Relaxed point defects in B4PAs3 (P63mc)

Each is one defect in a periodic cell, named by the atoms that it adds and removes. Nearby atoms may have rearranged, and its site needn't be the most stable one. Unless it was free, the lattice is the bulk crystal's, which may come from another functional.

One interstitial P atom (As36B48P13, charge -1), loosely relaxed in r2SCAN+rVV10:
97
Lattice="0 0 -10.9907 0 -11.4828 0 -9.9444 -5.7414 0" pbc="T T T"
B -8.347 -10.524 -10.974
B -1.621 -4.784 -10.971
B -6.619 -7.682 -10.902
B -3.345 -1.939 -10.9
P -9.431 -14.151 -9.485
As -1.714 -10.587 -8.962
As -6.71 -13.371 -8.908
P -3.366 -13.365 -8.923
P -9.943 -12.33 -8.852
As -4.952 -10.497 -8.929
As -8.197 -10.337 -8.891
P -6.558 -7.634 -8.924
As -3.275 -7.646 -8.925
As -8.233 -4.934 -8.925
As -4.996 -4.735 -8.923
As -1.747 -4.639 -8.892
As -0.005 -1.917 -8.927
B -4.937 -12.442 -8.264
B -0.008 -9.782 -8.313
B -8.181 -6.828 -8.256
B -4.993 -6.687 -8.268
B -1.748 -1.023 -8.276
B -6.665 -15.31 -8.168
B -3.298 -9.559 -8.179
B -6.527 -9.411 -8.244
B -3.392 -3.671 -8.238
B -8.204 -12.169 -8.066
B -1.739 -6.535 -8.131
B -0.008 -3.785 -8.143
As -9.943 -15.286 -6.246
P -6.633 -15.305 -6.194
As -4.957 -12.436 -6.185
P -3.315 -9.563 -6.201
As -6.611 -9.522 -6.172
As -8.267 -6.722 -6.191
As -4.986 -6.691 -6.182
As -3.332 -3.783 -6.168
P -0.005 -3.813 -6.168
As -1.681 -0.97 -6.2
As -8.259 -12.39 -6.087
As -1.682 -6.673 -6.121
B -1.718 -10.493 -5.562
B -8.231 -4.754 -5.557
B -6.612 -13.456 -5.49
B -4.917 -10.484 -5.512
B -8.334 -10.443 -5.47
B -3.334 -7.715 -5.495
B 0 -7.634 -5.453
B -5.033 -4.74 -5.507
B -1.616 -4.722 -5.481
B -0.007 -1.966 -5.51
B -3.324 -13.378 -5.402
B -6.622 -7.638 -5.4
As -1.699 -10.547 -3.496
P -0.005 -7.682 -3.464
As -8.258 -4.806 -3.491
As -6.618 -13.424 -3.427
P -3.325 -13.401 -3.429
As -8.304 -10.502 -3.411
As -4.96 -10.522 -3.433
P -6.625 -7.66 -3.428
As -3.333 -7.681 -3.43
As -4.996 -4.778 -3.427
As -1.65 -4.773 -3.413
As -0.007 -1.944 -3.429
B -0.007 -9.595 -2.905
B -8.331 -12.476 -2.798
B -4.921 -12.477 -2.751
B -6.622 -9.512 -2.754
B -8.234 -6.753 -2.777
B -5.03 -6.734 -2.752
B -1.62 -6.744 -2.778
B -3.326 -3.772 -2.756
B -1.72 -1.008 -2.776
B -3.315 -9.582 -2.672
B -6.644 -3.84 -2.659
B -0.007 -3.84 -2.628
As -0.022 -9.733 -0.886
As -8.334 -12.489 -0.73
As -4.98 -12.469 -0.673
As -6.63 -9.58 -0.679
P -3.324 -9.596 -0.693
As -8.265 -6.761 -0.697
As -1.65 -6.757 -0.693
As -4.989 -6.723 -0.675
P -6.65 -3.85 -0.674
As -3.328 -3.834 -0.68
As -1.701 -1.015 -0.696
P -0.012 -3.856 -0.645
B -0.028 -7.879 -0.209
B -1.735 -10.552 -0.058
B -6.672 -13.466 -0.004
B -4.925 -10.51 -0.016
B -3.319 -7.736 -0.017
B -8.24 -4.816 -0.038
B -5.038 -4.763 -0.011
B -0.011 -1.996 -0.014

One interstitial P atom (As36B48P13, charge -3), loosely relaxed in r2SCAN+rVV10:
97
Lattice="0 0 -10.9907 0 -11.4828 0 -9.9444 -5.7414 0" pbc="T T T"
B -9.903 -13.368 -10.879
B -6.645 -7.63 -10.92
B -3.309 -1.93 -10.919
As -1.657 -10.522 -8.951
As -3.314 -7.666 -8.963
As -8.276 -16.248 -8.921
P -9.926 -13.383 -8.908
As -6.614 -13.408 -8.934
As -8.288 -10.501 -8.93
As -4.954 -10.512 -8.949
As -9.942 -7.685 -8.944
P -6.644 -7.642 -8.948
As -4.997 -4.764 -8.949
As -1.638 -4.778 -8.922
P -3.316 -1.925 -8.947
B -8.312 -12.456 -8.261
B -4.907 -12.472 -8.26
B -6.621 -9.493 -8.259
B -8.247 -6.727 -8.262
B -5.045 -6.716 -8.299
B -3.318 -3.778 -8.264
B -1.707 -1.016 -8.293
B -6.631 -15.305 -8.156
B -9.941 -15.238 -8.229
B -9.937 -9.577 -8.152
B -3.309 -9.573 -8.181
B -1.594 -6.735 -8.237
P -6.647 -15.301 -6.18
As -8.263 -12.427 -6.193
As -4.939 -12.448 -6.173
P -9.943 -9.591 -6.175
P -3.321 -9.574 -6.193
As -6.621 -9.532 -6.171
As -8.308 -6.7 -6.184
As -5.034 -6.691 -6.224
As -3.328 -3.841 -6.185
As -1.683 -1.015 -6.22
As -0.028 -9.533 -6.121
As -1.645 -6.734 -6.131
B -8.26 -16.222 -5.511
B -6.608 -13.442 -5.514
B -1.772 -10.584 -5.515
B -8.318 -10.479 -5.51
B -4.914 -10.485 -5.51
B -3.416 -7.706 -5.533
B -1.61 -4.774 -5.512
B -5.062 -4.75 -5.523
B -0.019 -2.001 -5.52
B -9.872 -13.343 -5.36
B -6.67 -7.622 -5.419
B -3.313 -1.955 -5.418
As -3.875 -7.632 -3.574
As -1.838 -11.02 -3.544
As -8.388 -16.199 -3.437
As -6.532 -13.372 -3.435
P -9.565 -13.155 -3.395
As -4.883 -10.465 -3.432
As -8.211 -10.438 -3.43
P -6.774 -7.565 -3.44
As -1.658 -4.881 -3.438
As -5.099 -4.742 -3.444
P -3.331 -2.072 -3.437
As -0.036 -2.033 -3.436
P -1.656 -8.593 -3.23
B -4.829 -12.506 -2.798
B -6.601 -9.391 -2.796
B -8.386 -6.697 -2.785
B -5.324 -6.579 -2.759
B -3.371 -3.902 -2.791
B -1.758 -1.325 -2.752
B -6.695 -15.257 -2.683
B -9.835 -14.948 -2.712
B -8.06 -12.301 -2.738
B -9.924 -9.665 -2.678
B -1.33 -6.772 -2.707
B -3.156 -9.625 -2.644
P -6.634 -15.292 -0.703
As -9.897 -15.242 -0.692
As -4.924 -12.451 -0.721
As -8.239 -12.412 -0.675
P -9.925 -9.588 -0.7
P -3.276 -9.579 -0.711
As -6.606 -9.516 -0.716
As -8.298 -6.692 -0.705
As -5.022 -6.68 -0.719
As -1.584 -6.693 -0.688
As -3.313 -3.836 -0.708
As -1.664 -1.015 -0.712
B -1.673 -10.497 -0.069
B -3.301 -7.704 -0.091
B -8.228 -16.218 -0.009
B -6.595 -13.444 -0.019
B -8.304 -10.469 -0.014
B -4.898 -10.484 -0.046
B -9.938 -7.733 -0.028
B -5.036 -4.737 -0.032
B -1.59 -4.749 -0.009

One interstitial P atom (As36B48P13, charge +2, atomic moments summing to 0.6 μB), loosely relaxed in r2SCAN+rVV10:
97
Lattice="0 0 -10.9907 0 -11.4828 0 -9.9444 -5.7414 0" pbc="T T T"
B -9.93 -13.393 -10.923
B -6.627 -7.66 -10.909
B -3.312 -1.917 -10.91
As -1.636 -4.755 -8.952
P -9.927 -13.393 -8.947
As -6.617 -13.423 -8.935
As -8.297 -10.509 -8.932
As -4.971 -10.531 -8.946
As -1.674 -10.528 -8.941
As -9.936 -7.677 -8.934
P -6.627 -7.661 -8.935
As -3.322 -7.679 -8.942
As -8.246 -4.789 -8.949
As -4.979 -4.773 -8.934
P -3.313 -1.916 -8.934
B -9.928 -15.258 -8.325
B -8.324 -12.471 -8.283
B -4.917 -12.482 -8.266
B -6.627 -9.513 -8.264
B -8.226 -6.74 -8.267
B -5.026 -6.73 -8.273
B -1.6 -6.726 -8.326
B -3.308 -3.769 -8.268
B -1.703 -1 -8.274
B -9.938 -9.572 -8.161
B -3.328 -9.586 -8.198
B -6.617 -3.835 -8.161
As -9.778 -15.415 -6.289
As -1.672 -6.538 -6.288
As -4.975 -12.483 -6.192
As -8.262 -12.435 -6.217
P -3.466 -9.661 -6.243
P -9.931 -9.553 -6.184
As -6.655 -9.562 -6.189
As -8.25 -6.736 -6.191
As -5.022 -6.693 -6.201
P -6.586 -3.837 -6.185
As -3.309 -3.801 -6.19
As -1.669 -1.007 -6.201
B -6.631 -13.483 -5.5
B -5.007 -10.551 -5.511
B -8.353 -10.493 -5.502
B -1.77 -10.535 -5.522
B -9.932 -7.704 -5.502
B -3.366 -7.745 -5.518
B -8.13 -4.803 -5.483
B -4.998 -4.747 -5.503
B -1.589 -4.667 -5.482
B -3.319 -13.391 -5.402
B -6.627 -7.679 -5.399
B -9.862 -13.355 -5.336
P -1.558 -8.59 -5.127
P -9.854 -13.351 -3.353
As -6.613 -13.415 -3.423
As -1.663 -10.571 -3.376
As -8.288 -10.508 -3.423
As -4.968 -10.528 -3.434
As -9.934 -7.676 -3.428
P -6.631 -7.658 -3.426
As -3.347 -7.651 -3.382
As -8.245 -4.788 -3.419
As -4.98 -4.771 -3.427
As -1.633 -4.76 -3.418
P -3.313 -1.923 -3.427
B -9.91 -15.254 -2.767
B -4.907 -12.48 -2.764
B -6.621 -9.506 -2.763
B -8.23 -6.74 -2.76
B -1.583 -6.715 -2.765
B -3.312 -3.773 -2.762
B -8.274 -12.441 -2.713
B -9.928 -9.571 -2.661
B -3.32 -9.584 -2.668
B -5.055 -6.712 -2.746
B -6.614 -3.827 -2.66
B -1.704 -1.04 -2.746
As -9.928 -15.298 -0.683
As -4.95 -12.455 -0.688
As -8.272 -12.439 -0.657
P -9.932 -9.572 -0.686
As -6.622 -9.553 -0.687
P -3.314 -9.578 -0.686
As -8.266 -6.716 -0.685
As -4.989 -6.706 -0.674
As -1.634 -6.705 -0.683
P -6.616 -3.83 -0.686
As -3.31 -3.812 -0.687
As -1.664 -0.982 -0.674
B -6.614 -13.464 -0.013
B -8.33 -10.487 -0.011
B -4.921 -10.502 -0.029
B -1.703 -10.499 -0.031
B -9.935 -7.721 -0.019
B -3.311 -7.72 -0.031
B -8.218 -4.761 -0.032
B -5.015 -4.752 -0.018
B -1.598 -4.745 -0.032

One interstitial P atom (As36B48P13, charge -2, atomic moments summing to 0.6 μB), loosely relaxed in r2SCAN+rVV10:
97
Lattice="0 0 -10.9907 0 -11.4828 0 -9.9444 -5.7414 0" pbc="T T T"
B -9.903 -13.372 -10.874
B -6.647 -7.638 -10.92
B -3.315 -1.93 -10.918
As -1.66 -10.521 -8.957
As -3.313 -7.663 -8.958
As -8.277 -16.251 -8.919
P -9.927 -13.385 -8.903
As -6.616 -13.413 -8.934
As -8.293 -10.505 -8.933
As -4.957 -10.514 -8.948
P -6.648 -7.647 -8.949
As -4.996 -4.768 -8.947
As -1.64 -4.775 -8.917
P -3.318 -1.926 -8.946
As -0.002 -1.941 -8.945
B -8.313 -12.459 -8.264
B -4.91 -12.474 -8.267
B -6.626 -9.499 -8.267
B -8.249 -6.73 -8.264
B -5.047 -6.721 -8.304
B -3.32 -3.778 -8.262
B -1.712 -1.012 -8.296
B -9.939 -9.575 -8.155
B -3.31 -9.574 -8.191
B 0.001 -9.5 -8.232
B -1.597 -6.734 -8.235
B -6.63 -3.827 -8.157
P -6.645 -15.309 -6.182
As -4.946 -12.455 -6.185
As -8.266 -12.434 -6.197
P -3.328 -9.585 -6.208
As -6.627 -9.54 -6.184
As -8.307 -6.706 -6.187
As -5.04 -6.701 -6.236
As -3.329 -3.843 -6.185
P -0.002 -3.849 -6.178
As -1.689 -1.013 -6.224
As -0.027 -9.54 -6.126
As -1.647 -6.738 -6.13
B -3.418 -7.726 -5.555
B -8.257 -16.229 -5.511
B -6.61 -13.451 -5.517
B -1.767 -10.576 -5.528
B -8.322 -10.484 -5.515
B -4.922 -10.496 -5.527
B -5.056 -4.763 -5.524
B -1.612 -4.775 -5.511
B -0.023 -1.997 -5.525
B -9.877 -13.352 -5.365
B -6.672 -7.635 -5.423
B -3.32 -1.955 -5.422
As -3.798 -7.599 -3.576
As -1.783 -10.945 -3.524
As -4.888 -10.487 -3.455
As -8.361 -16.206 -3.437
As -6.529 -13.386 -3.439
P -9.557 -13.169 -3.403
As -8.216 -10.447 -3.435
P -6.774 -7.594 -3.443
As -1.644 -4.859 -3.438
As -5.081 -4.774 -3.442
P -3.342 -2.062 -3.444
As -0.048 -2.003 -3.443
P -1.648 -8.528 -3.198
B -4.84 -12.498 -2.789
B -6.597 -9.422 -2.79
B -8.375 -6.709 -2.781
B -5.308 -6.635 -2.751
B -3.365 -3.896 -2.784
B -1.786 -1.276 -2.76
B -6.676 -15.275 -2.678
B -9.841 -14.978 -2.706
B -8.058 -12.315 -2.733
B -9.926 -9.634 -2.677
B -1.282 -6.728 -2.68
B -3.199 -9.535 -2.643
P -6.633 -15.297 -0.698
As -9.9 -15.248 -0.683
As -4.932 -12.45 -0.711
As -8.242 -12.418 -0.672
P -9.93 -9.579 -0.697
P -3.293 -9.561 -0.703
As -6.613 -9.526 -0.71
As -8.298 -6.695 -0.702
As -5.019 -6.69 -0.707
As -1.574 -6.679 -0.671
As -3.316 -3.835 -0.701
As -1.676 -1.009 -0.712
B -1.683 -10.494 -0.075
B -3.297 -7.692 -0.078
B -8.228 -16.223 -0.006
B -6.6 -13.448 -0.017
B -8.314 -10.473 -0.016
B -4.905 -10.484 -0.04
B -5.035 -4.743 -0.03
B -1.59 -4.74 0
B 0.001 -1.985 -0.029

One interstitial As atom (As37B48P12, charge +1), loosely relaxed in r2SCAN+rVV10:
97
Lattice="0 0 -10.9907 0 -11.4828 0 -9.9444 -5.7414 0" pbc="T T T"
B -6.593 -13.428 -10.989
B -3.307 -13.386 -10.899
B -6.648 -7.641 -10.901
As -8.815 -13.716 -9.286
P -1.011 -7.993 -9.225
As -6.349 -13.36 -8.877
As -1.731 -10.613 -8.935
As -8.269 -10.47 -8.929
As -4.955 -10.502 -8.923
As -9.94 -7.686 -8.929
P -6.674 -7.64 -8.922
As -3.52 -7.634 -8.903
As -8.245 -4.841 -8.928
As -4.983 -4.772 -8.924
As -1.656 -4.756 -8.935
P -3.249 -1.921 -8.92
B -0.063 -9.625 -8.254
B -6.618 -9.476 -8.252
B -3.315 -3.761 -8.255
B -4.739 -12.423 -8.21
B -8.003 -12.321 -8.168
B -9.94 -9.593 -8.154
B -3.339 -9.559 -8.154
B -8.255 -6.777 -8.238
B -5.152 -6.696 -8.227
B -1.84 -6.645 -8.216
B -1.683 -1.051 -8.242
B -6.592 -3.813 -8.144
P -6.62 -15.301 -6.172
As -8.264 -12.426 -6.154
As -4.924 -12.432 -6.151
P -9.943 -9.568 -6.178
P -3.325 -9.561 -6.179
As -6.627 -9.539 -6.173
As -0.01 -9.541 -6.186
As -8.276 -6.713 -6.172
As -5.01 -6.692 -6.164
As -1.668 -6.692 -6.174
As -3.319 -3.8 -6.176
As -1.666 -0.973 -6.173
B -8.233 -16.228 -5.53
B -6.61 -13.448 -5.498
B -8.335 -10.474 -5.501
B -4.921 -10.478 -5.498
B -1.721 -10.489 -5.525
B -3.331 -7.708 -5.513
B -0.001 -7.634 -5.454
B -5.026 -4.741 -5.499
B -1.611 -4.735 -5.515
B -0.001 -1.973 -5.507
B -6.637 -7.647 -5.398
B -3.303 -1.909 -5.394
P -0.007 -7.645 -3.454
As -8.271 -16.253 -3.447
As -6.615 -13.406 -3.424
P -3.312 -13.39 -3.426
As -8.301 -10.496 -3.428
As -4.96 -10.5 -3.424
As -1.684 -10.515 -3.447
As -3.334 -7.663 -3.44
P -6.639 -7.646 -3.428
As -4.992 -4.761 -3.423
As -1.65 -4.755 -3.441
As -0.004 -1.928 -3.435
B -8.336 -12.461 -2.795
B -4.909 -12.457 -2.764
B -6.629 -9.496 -2.756
B -0.006 -9.518 -2.811
B -8.242 -6.726 -2.772
B -5.039 -6.718 -2.768
B -1.624 -6.713 -2.806
B -3.319 -3.757 -2.758
B -1.709 -0.987 -2.77
B -6.635 -15.3 -2.654
B -3.315 -9.557 -2.662
B -0.003 -3.824 -2.662
P -6.632 -15.294 -0.67
As -8.284 -12.398 -0.71
As -4.935 -12.427 -0.691
P -3.323 -9.553 -0.68
As -0.018 -9.599 -0.747
As -6.628 -9.537 -0.68
As -8.28 -6.708 -0.695
As -5.018 -6.693 -0.694
As -1.712 -6.65 -0.735
As -3.325 -3.796 -0.681
P -0.005 -3.811 -0.685
As -1.677 -0.971 -0.696
B -8.239 -16.237 -0.022
B -8.343 -10.463 -0.012
B -4.921 -10.479 -0.011
B -1.728 -10.507 -0.027
B -3.362 -7.692 -0.011
B -0.092 -7.688 -0.036
B -5.032 -4.743 -0.011
B -1.613 -4.724 -0.018
B -0.006 -1.962 -0.018

One interstitial As atom (As37B48P12, charge +3), loosely relaxed in r2SCAN+rVV10:
97
Lattice="0 0 -10.9907 0 -11.4828 0 -9.9444 -5.7414 0" pbc="T T T"
B -3.328 -13.392 -10.92
B -6.622 -7.65 -10.921
B -0.003 -7.629 -10.92
As -0.004 -1.939 -8.953
As -8.261 -16.238 -8.95
As -6.632 -13.395 -8.935
P -3.337 -13.395 -8.947
As -8.297 -10.509 -8.938
As -4.967 -10.509 -8.938
As -1.689 -10.497 -8.949
P -6.614 -7.654 -8.948
As -3.318 -7.653 -8.936
P -0.003 -7.619 -8.95
As -4.982 -4.768 -8.936
As -1.652 -4.767 -8.938
B -8.339 -12.46 -8.268
B -4.925 -12.46 -8.267
B -1.716 -12.465 -8.335
B -6.631 -9.502 -8.269
B -0.002 -9.489 -8.334
B -8.235 -6.724 -8.339
B -5.024 -6.72 -8.267
B -1.61 -6.718 -8.268
B -3.317 -3.76 -8.269
B -6.619 -15.295 -8.181
B -3.329 -9.553 -8.181
B -0.002 -3.834 -8.183
As -1.798 -12.519 -6.28
As -0.002 -9.384 -6.278
As -8.15 -6.781 -6.285
P -6.578 -15.271 -6.212
As -8.294 -12.428 -6.191
As -4.975 -12.435 -6.192
As -6.624 -9.559 -6.195
P -3.368 -9.531 -6.214
As -4.973 -6.694 -6.192
As -1.655 -6.687 -6.192
P -0.002 -3.886 -6.215
As -3.325 -3.816 -6.194
B -8.171 -16.168 -5.531
B -6.634 -13.438 -5.507
B -8.334 -10.485 -5.509
B -4.926 -10.491 -5.507
B -1.778 -10.436 -5.532
B -3.315 -7.696 -5.507
B -5.024 -4.751 -5.506
B -1.615 -4.744 -5.509
B -0.011 -2.057 -5.533
B -3.376 -13.419 -5.388
B -6.575 -7.678 -5.388
B -0.002 -7.569 -5.385
As -9.932 -5.738 -4.843
As -6.621 -13.384 -3.434
P -3.337 -13.396 -3.422
As -8.292 -10.522 -3.434
As -4.977 -10.507 -3.433
P -6.613 -7.655 -3.422
As -3.326 -7.644 -3.433
P -0.002 -7.618 -3.42
As -4.97 -4.765 -3.432
As -1.656 -4.78 -3.434
As -8.186 -16.187 -3.336
As -1.758 -10.451 -3.343
As -0.007 -2.031 -3.339
B -8.33 -12.466 -2.759
B -4.923 -12.451 -2.758
B -6.638 -9.506 -2.76
B -5.024 -6.711 -2.758
B -1.618 -6.724 -2.759
B -3.308 -3.765 -2.76
B -1.742 -12.482 -2.748
B -0.001 -9.458 -2.743
B -8.209 -6.741 -2.748
B -6.545 -15.252 -2.628
B -3.398 -9.513 -2.63
B -0.001 -3.92 -2.632
P -6.61 -15.288 -0.664
As -8.299 -12.439 -0.685
As -4.961 -12.435 -0.685
As -1.681 -12.444 -0.672
As -6.634 -9.547 -0.686
P -3.337 -9.548 -0.666
As -0.002 -9.533 -0.667
As -8.268 -6.703 -0.671
As -4.986 -6.694 -0.685
As -1.651 -6.698 -0.685
As -3.314 -3.806 -0.686
P -0.002 -3.844 -0.668
B -8.23 -16.22 -0.035
B -6.631 -13.437 -0.015
B -8.336 -10.49 -0.018
B -4.93 -10.486 -0.017
B -1.72 -10.48 -0.034
B -3.32 -7.698 -0.016
B -5.019 -4.745 -0.016
B -1.614 -4.748 -0.018
B -0.003 -1.974 -0.037

One interstitial As atom (As37B48P12, charge -1), loosely relaxed in r2SCAN+rVV10:
97
Lattice="0 0 -10.9907 0 -11.4828 0 -9.9444 -5.7414 0" pbc="T T T"
B -8.344 -10.524 -10.97
B -1.626 -4.782 -10.966
B -6.619 -7.683 -10.901
B -3.343 -1.94 -10.9
P -9.379 -14.206 -9.521
As -1.714 -10.582 -8.966
As -6.688 -13.377 -8.91
P -3.365 -13.358 -8.923
As -4.946 -10.497 -8.927
As -8.173 -10.318 -8.883
P -6.563 -7.629 -8.923
As -3.301 -7.645 -8.924
As -0.002 -6.561 -8.892
As -8.226 -4.951 -8.92
As -4.999 -4.733 -8.921
As -1.774 -4.622 -8.884
As -0.009 -1.916 -8.925
B -4.93 -12.44 -8.263
B -0.004 -9.789 -8.321
B -8.185 -6.841 -8.25
B -5.009 -6.683 -8.267
B -1.748 -1.019 -8.277
B -6.664 -15.314 -8.165
B -3.297 -9.556 -8.178
B -6.508 -9.399 -8.239
B -3.408 -3.657 -8.23
B -8.121 -12.151 -8.055
B -1.817 -6.518 -8.112
B -0.01 -3.783 -8.14
As -9.942 -15.284 -6.254
P -6.634 -15.306 -6.192
As -1.681 -12.451 -6.2
As -4.957 -12.436 -6.184
P -3.316 -9.562 -6.2
As -6.606 -9.519 -6.169
As -8.267 -6.726 -6.188
As -4.988 -6.691 -6.182
As -3.337 -3.779 -6.162
P -0.006 -3.815 -6.166
As -8.25 -12.387 -6.089
As -1.693 -6.669 -6.115
B -1.718 -10.492 -5.566
B -8.233 -4.755 -5.559
B -6.611 -13.458 -5.485
B -4.916 -10.486 -5.51
B -8.332 -10.441 -5.469
B -3.338 -7.716 -5.487
B 0 -7.63 -5.465
B -5.035 -4.741 -5.504
B -1.619 -4.719 -5.476
B -0.008 -1.967 -5.509
B -3.325 -13.375 -5.4
B -6.621 -7.637 -5.396
As -1.703 -10.55 -3.502
P -0.006 -7.682 -3.472
As -8.26 -4.81 -3.494
As -6.618 -13.428 -3.425
As -8.304 -10.501 -3.41
As -4.96 -10.526 -3.432
P -6.627 -7.662 -3.426
As -3.336 -7.685 -3.424
As -4.999 -4.779 -3.425
As -1.651 -4.773 -3.407
P -3.325 -1.92 -3.428
As -0.009 -1.946 -3.428
B -0.011 -9.599 -2.919
B -8.331 -12.477 -2.803
B -4.92 -12.48 -2.75
B -6.621 -9.514 -2.754
B -8.235 -6.756 -2.777
B -5.033 -6.735 -2.75
B -1.621 -6.747 -2.778
B -3.33 -3.773 -2.755
B -1.721 -1.01 -2.776
B -3.316 -9.585 -2.671
B -6.648 -3.844 -2.657
B -0.008 -3.841 -2.623
As -0.025 -9.736 -0.902
As -8.328 -12.489 -0.736
As -4.977 -12.469 -0.674
As -6.627 -9.58 -0.679
P -3.325 -9.596 -0.693
As -8.264 -6.763 -0.698
As -1.652 -6.757 -0.691
As -4.99 -6.722 -0.675
P -6.652 -3.853 -0.672
As -3.332 -3.835 -0.68
As -1.701 -1.015 -0.696
P -0.012 -3.857 -0.639
B -0.023 -7.884 -0.221
B -1.736 -10.552 -0.062
B -6.667 -13.467 -0.007
B -4.924 -10.512 -0.014
B -3.322 -7.737 -0.016
B -8.243 -4.818 -0.037
B -5.041 -4.763 -0.009
B -0.011 -1.996 -0.012

One interstitial As atom (As37B48P12, charge +2, atomic moments summing to 0.6 μB), loosely relaxed in r2SCAN+rVV10:
97
Lattice="0 0 -10.9907 0 -11.4828 0 -9.9444 -5.7414 0" pbc="T T T"
B -3.328 -13.392 -10.919
B -6.621 -7.65 -10.918
B -0.002 -7.631 -10.92
P -0.003 -7.621 -8.95
As -8.262 -16.239 -8.937
As -6.631 -13.395 -8.935
P -3.336 -13.396 -8.949
As -8.297 -10.511 -8.935
As -4.968 -10.508 -8.937
As -1.688 -10.499 -8.938
P -6.615 -7.654 -8.947
As -3.319 -7.654 -8.936
As -4.981 -4.767 -8.936
As -1.652 -4.769 -8.936
As -0.003 -1.937 -8.938
B -8.339 -12.462 -8.264
B -4.925 -12.46 -8.265
B -1.722 -12.47 -8.323
B -6.631 -9.503 -8.265
B -0.002 -9.486 -8.322
B -8.227 -6.727 -8.323
B -5.023 -6.72 -8.264
B -1.61 -6.721 -8.265
B -3.317 -3.762 -8.265
B -6.614 -15.293 -8.176
B -3.335 -9.552 -8.176
B -0.002 -3.839 -8.177
As -1.839 -12.53 -6.277
As -0.005 -9.361 -6.278
As -8.111 -6.791 -6.278
P -6.554 -15.255 -6.208
As -8.292 -12.429 -6.186
As -4.981 -12.431 -6.188
As -6.628 -9.568 -6.188
P -3.397 -9.515 -6.208
As -4.965 -6.689 -6.188
As -1.658 -6.688 -6.187
P -0.004 -3.903 -6.209
As -3.323 -3.825 -6.188
B -8.109 -16.134 -5.501
B -6.63 -13.427 -5.506
B -8.333 -10.488 -5.503
B -4.94 -10.492 -5.502
B -1.841 -10.401 -5.511
B -3.32 -7.684 -5.505
B -5.014 -4.751 -5.502
B -1.619 -4.748 -5.504
B -0.013 -2.116 -5.501
B -3.402 -13.434 -5.384
B -6.548 -7.692 -5.383
B -0.002 -7.554 -5.383
As -9.937 -5.745 -5.111
As -8.206 -16.203 -3.361
As -6.624 -13.391 -3.428
P -3.336 -13.395 -3.419
As -8.297 -10.514 -3.426
As -4.972 -10.505 -3.426
As -1.737 -10.467 -3.365
P -6.612 -7.653 -3.418
As -3.325 -7.65 -3.428
P -0.002 -7.623 -3.418
As -4.977 -4.763 -3.425
As -1.65 -4.773 -3.427
As -0.002 -2 -3.357
B -8.331 -12.463 -2.76
B -4.925 -12.454 -2.759
B -1.731 -12.476 -2.756
B -6.635 -9.505 -2.759
B 0 -9.473 -2.754
B -8.215 -6.732 -2.755
B -5.022 -6.713 -2.758
B -1.616 -6.721 -2.76
B -3.311 -3.765 -2.76
B -6.573 -15.267 -2.628
B -3.371 -9.528 -2.632
B -0.001 -3.887 -2.628
P -6.612 -15.289 -0.665
As -8.299 -12.439 -0.686
As -4.96 -12.435 -0.686
As -1.681 -12.445 -0.676
As -6.634 -9.547 -0.686
P -3.333 -9.549 -0.668
As -0.002 -9.535 -0.675
As -8.266 -6.702 -0.675
As -4.986 -6.694 -0.685
As -1.649 -6.698 -0.687
As -3.313 -3.806 -0.687
P -0.001 -3.84 -0.665
B -8.229 -16.22 -0.027
B -6.629 -13.437 -0.014
B -8.336 -10.49 -0.015
B -4.93 -10.484 -0.016
B -1.719 -10.481 -0.027
B -3.319 -7.697 -0.015
B -5.019 -4.744 -0.015
B -1.612 -4.748 -0.016
B -0.002 -1.972 -0.027
